Relaxed crystal structures

GdPaO4 (I41/amd), relaxed in r2SCAN:
{"group": "I4_1/amd", "origin": 2, "cell": {"a": 5.414, "c": 10.764}, "sites": [["Gd", "4a", 0, 0.75, 0.125], ["Pa", "4b", 0, 0.25, 0.375], ["O", "16f", 0.2639, 0, 0]]}

GdPaO4 (I41/amd), relaxed in HSE06:
{"group": "I4_1/amd", "origin": 2, "cell": {"a": 5.399, "c": 10.718}, "sites": [["Gd", "4a", 0, 0.75, 0.125], ["Pa", "4b", 0, 0.25, 0.375], ["O", "16f", 0.2652, 0, 0]]}

GdUO4 (I41/amd), relaxed in r2SCAN:
{"group": "I4_1/amd", "origin": 2, "cell": {"a": 5.385, "c": 10.704}, "sites": [["Gd", "4a", 0, 0.75, 0.125], ["U", "4b", 0, 0.25, 0.375], ["O", "16f", 0.265, 0, 0]]}

GdAsO4 (I41/amd), relaxed in r2SCAN:
{"group": "I4_1/amd", "origin": 2, "cell": {"a": 7.154, "c": 6.361}, "sites": [["Gd", "4a", 0, 0.75, 0.125], ["As", "4b", 0, 0.25, 0.375], ["O", "16h", 0, 0.4302, 0.2036]]}

Ba2GdTaO6 (I4/m), relaxed in r2SCAN:
{"group": "I4/m", "cell": {"a": 5.994, "c": 8.556}, "sites": [["Ba", "4d", 0, 0.5, 0.25], ["Gd", "2a", 0, 0, 0], ["Ta", "2b", 0, 0, 0.5], ["O", "4e", 0, 0, 0.2664], ["O", "8h", 0.2326, 0.3013, 0]]}

GdAsO4 (I41/a), relaxed in r2SCAN:
{"group": "I4_1/a", "origin": 2, "cell": {"a": 5.046, "c": 11.368}, "sites": [["As", "4a", 0, 0.25, 0.125], ["Gd", "4b", 0, 0.25, 0.625], ["O", "16f", 0.1423, 0.0015, 0.2033]]}

Gd3LuPa4O16 (P-4m2), relaxed in r2SCAN:
{"group": "P-4m2", "cell": {"a": 5.389, "c": 10.74}, "sites": [["Lu", "1a", 0, 0, 0], ["Gd", "1c", 0.5, 0.5, 0.5], ["Gd", "2g", 0, 0.5, 0.2486], ["Pa", "1b", 0.5, 0.5, 0], ["Pa", "1d", 0, 0, 0.5], ["Pa", "2g", 0, 0.5, 0.7511], ["O", "8l", 0.2605, 0.247, 0.1229], ["O", "8l", 0.2501, 0.2366, 0.3744]]}

GdPaO4 (P4/mmm), relaxed in r2SCAN:
{"group": "P4/mmm", "cell": {"a": 3.81, "c": 5.431}, "sites": [["Gd", "1a", 0, 0, 0], ["Pa", "1d", 0.5, 0.5, 0.5], ["O", "4i", 0, 0.5, 0.2633]]}

GdPaO4 (R-3m), relaxed in r2SCAN:
{"group": "R-3m", "cell": {"a": 3.873, "c": 18.394}, "sites": [["Gd", "3a", 0, 0, 0], ["Pa", "3b", 0, 0, 0.5], ["O", "6c", 0, 0, 0.1315], ["O", "6c", 0, 0, 0.3819]]}

GdPaO4 (Pmmn), relaxed in r2SCAN:
{"group": "Pmmn", "origin": 2, "cell": {"a": 3.876, "b": 5.417, "c": 7.562}, "sites": [["Gd", "2a", 0.25, 0.25, 0.1216], ["Pa", "2a", 0.25, 0.25, 0.6313], ["O", "4e", 0.25, 0.0078, 0.8611], ["O", "4e", 0.25, 0.9918, 0.3859]]}
